Relaxed crystal structures

Hf2ZrBeN (Cmcm), relaxed in r2SCAN:
{"group": "Cmcm", "cell": {"a": 3.301, "b": 10.975, "c": 8.623}, "sites": [["Hf", "8f", 0, 0.3685, 0.0552], ["Zr", "4c", 0, 0.0616, 0.25], ["Be", "4c", 0, 0.7467, 0.25], ["N", "4a", 0, 0, 0]]}

ZrTiBe4 (F-43m), relaxed in r2SCAN:
{"group": "F-43m", "cell": {"a": 6.647}, "sites": [["Zr", "4a", 0, 0, 0], ["Ti", "4c", 0.25, 0.25, 0.25], ["Be", "16e", 0.6248, 0.6248, 0.6248]]}

ZrTiBe4 (F-43m), no spin, relaxed in r2SCAN:
{"group": "F-43m", "cell": {"a": 6.606}, "sites": [["Zr", "4a", 0, 0, 0], ["Ti", "4c", 0.25, 0.25, 0.25], ["Be", "16e", 0.6238, 0.6238, 0.6238]]}

ScZrBe4 (F-43m), relaxed in r2SCAN:
{"group": "F-43m", "cell": {"a": 6.777}, "sites": [["Zr", "4a", 0, 0, 0], ["Sc", "4c", 0.25, 0.25, 0.25], ["Be", "16e", 0.6268, 0.6268, 0.6268]]}

ZrNbBe4 (F-43m), relaxed in r2SCAN:
{"group": "F-43m", "cell": {"a": 6.683}, "sites": [["Zr", "4a", 0, 0, 0], ["Nb", "4c", 0.25, 0.25, 0.25], ["Be", "16e", 0.6234, 0.6234, 0.6234]]}

ZrTi2BeN (Cmcm), relaxed in r2SCAN:
{"group": "Cmcm", "cell": {"a": 3.115, "b": 10.235, "c": 8.578}, "sites": [["Ti", "8f", 0, 0.3698, 0.0498], ["Zr", "4c", 0, 0.0589, 0.25], ["Be", "4c", 0, 0.7648, 0.25], ["N", "4a", 0, 0, 0]]}

ZrTi5Be2N2 (Amm2), relaxed in r2SCAN:
{"group": "Amm2", "cell": {"a": 8.305, "b": 3.082, "c": 10.26}, "sites": [["Zr", "2a", 0, 0, 0.06], ["Ti", "2b", 0.5, 0, 0.9476], ["Ti", "4c", 0.2107, 0, 0.3715], ["Ti", "4c", 0.3088, 0, 0.6313], ["Be", "2a", 0, 0, 0.7671], ["Be", "2b", 0.5, 0, 0.2571], ["N", "4c", 0.2597, 0, 0.0017]]}

ZrTi2Be2B2 (Cmmm), relaxed in r2SCAN:
{"group": "Cmmm", "cell": {"a": 2.996, "b": 17.16, "c": 3.211}, "sites": [["Zr", "2a", 0, 0, 0], ["Ti", "4i", 0, 0.1779, 0], ["Be", "4j", 0, 0.3987, 0.5], ["B", "4j", 0, 0.2767, 0.5]]}

ZrV2Be2B2 (Cmmm), relaxed in r2SCAN:
{"group": "Cmmm", "cell": {"a": 2.955, "b": 16.942, "c": 3.018}, "sites": [["Zr", "2a", 0, 0, 0], ["V", "4i", 0, 0.1802, 0], ["Be", "4j", 0, 0.3949, 0.5], ["B", "4j", 0, 0.2791, 0.5]]}

ZrTi4Be2N2 (I4/mmm), relaxed in r2SCAN:
{"group": "I4/mmm", "cell": {"a": 3.021, "c": 24.65}, "sites": [["Zr", "2a", 0, 0, 0], ["Be", "4e", 0, 0, 0.4298], ["Ti", "4e", 0, 0, 0.1253], ["N", "4e", 0, 0, 0.2057], ["Ti", "4e", 0, 0, 0.2894]]}

ZrMoBe4 (F-43m), relaxed in r2SCAN:
{"group": "F-43m", "cell": {"a": 6.559}, "sites": [["Zr", "4a", 0, 0, 0], ["Mo", "4c", 0.25, 0.25, 0.25], ["Be", "16e", 0.6228, 0.6228, 0.6228]]}

ZrTi3Be2B2 (Pmm2), relaxed in r2SCAN:
{"group": "Pmm2", "cell": {"a": 3.375, "b": 3.256, "c": 9.093}, "sites": [["Zr", "1d", 0.5, 0.5, 0], ["Be", "1a", 0, 0, 0.1099], ["B", "1b", 0, 0.5, 0.2246], ["Ti", "1c", 0.5, 0, 0.2978], ["Ti", "1b", 0, 0.5, 0.5012], ["Be", "1c", 0.5, 0, 0.5826], ["B", "1d", 0.5, 0.5, 0.704], ["Ti", "1a", 0, 0, 0.774]]}
